Relaxed crystal structures

HgGa2Se2 (R-3m), relaxed in optB86b-vdW:
{"group": "R-3m", "cell": {"a": 3.782, "c": 32.886}, "sites": [["Hg", "3a", 0, 0, 0], ["Ga", "6c", 0, 0, 0.4628], ["Se", "6c", 0, 0, 0.2399]]}

GaAs (F-43m), relaxed in optB86b-vdW:
{"group": "F-43m", "cell": {"a": 5.704}, "sites": [["Ga", "4a", 0, 0, 0], ["As", "4c", 0.25, 0.25, 0.25]]}

ZnGaAsS (R3m), relaxed in optB86b-vdW:
{"group": "R3m", "cell": {"a": 3.938, "c": 19.244}, "sites": [["Zn", "3a", 0, 0, 0], ["Ga", "3a", 0, 0, 0.4973], ["As", "3a", 0, 0, 0.8734], ["S", "3a", 0, 0, 0.3744]]}

CdGa4As4S (R3m), relaxed in optB86b-vdW:
{"group": "R3m", "cell": {"a": 4.041, "c": 49.941}, "sites": [["Cd", "3a", 0, 0, 0], ["Ga", "3a", 0, 0, 0.1998], ["Ga", "3a", 0, 0, 0.4014], ["Ga", "3a", 0, 0, 0.5987], ["Ga", "3a", 0, 0, 0.8006], ["As", "3a", 0, 0, 0.0519], ["As", "3a", 0, 0, 0.2495], ["As", "3a", 0, 0, 0.4511], ["As", "3a", 0, 0, 0.8503], ["S", "3a", 0, 0, 0.6452]]}

Ga2SiTe (I-42d), relaxed in optB86b-vdW:
{"group": "I-42d", "cell": {"a": 5.936, "c": 11.888}, "sites": [["Ga", "8d", 0.1993, 0.25, 0.125], ["Si", "4a", 0, 0, 0], ["Te", "4b", 0, 0, 0.5]]}

ZnGaAsS (R3m), relaxed in optB86b-vdW:
{"group": "R3m", "cell": {"a": 3.939, "c": 38.477}, "sites": [["Zn", "3a", 0, 0, 0], ["S", "3a", 0, 0, 0.6872], ["Zn", "3a", 0, 0, 0.747], ["S", "3a", 0, 0, 0.4337], ["Ga", "3a", 0, 0, 0.4952], ["As", "3a", 0, 0, 0.1833], ["Ga", "3a", 0, 0, 0.2483], ["As", "3a", 0, 0, 0.9366]]}
